Relaxed crystal structures

GaVO4 (C2/m), relaxed in r2SCAN+U:
{"group": "C2/m", "cell": {"a": 9.826, "b": 8.851, "c": 6.794, "beta": 107.74}, "sites": [["Ga", "4g", 0, 0.1837, 0], ["Ga", "4i", 0.2045, 0, 0.3598], ["V", "4h", 0, 0.2494, 0.5], ["V", "4i", 0.2723, 0, 0.8991], ["O", "4i", 0.14, 0, 0.0418], ["O", "4i", 0.2018, 0, 0.6388], ["O", "8j", 0.047, 0.1539, 0.2974], ["O", "8j", 0.1362, 0.3413, 0.0262], ["O", "8j", 0.1436, 0.353, 0.611]]}

VP2O7 (P21), relaxed in r2SCAN+U:
{"group": "P2_1", "cell": {"a": 4.803, "b": 7.908, "c": 6.891, "beta": 105.98}, "sites": [["V", "2a", 0.2122, 0, 0.2263], ["P", "2a", 0.2335, 0.2689, 0.602], ["P", "2a", 0.3927, 0.6822, 0.0094], ["O", "2a", 0.0294, 0.8251, 0.3296], ["O", "2a", 0.1358, 0.1669, 0.4111], ["O", "2a", 0.1559, 0.5511, 0.9634], ["O", "2a", 0.2799, 0.8604, 0.0145], ["O", "2a", 0.4111, 0.1391, 0.7687], ["O", "2a", 0.4117, 0.1721, 0.1317], ["O", "2a", 0.4257, 0.4189, 0.5903]]}
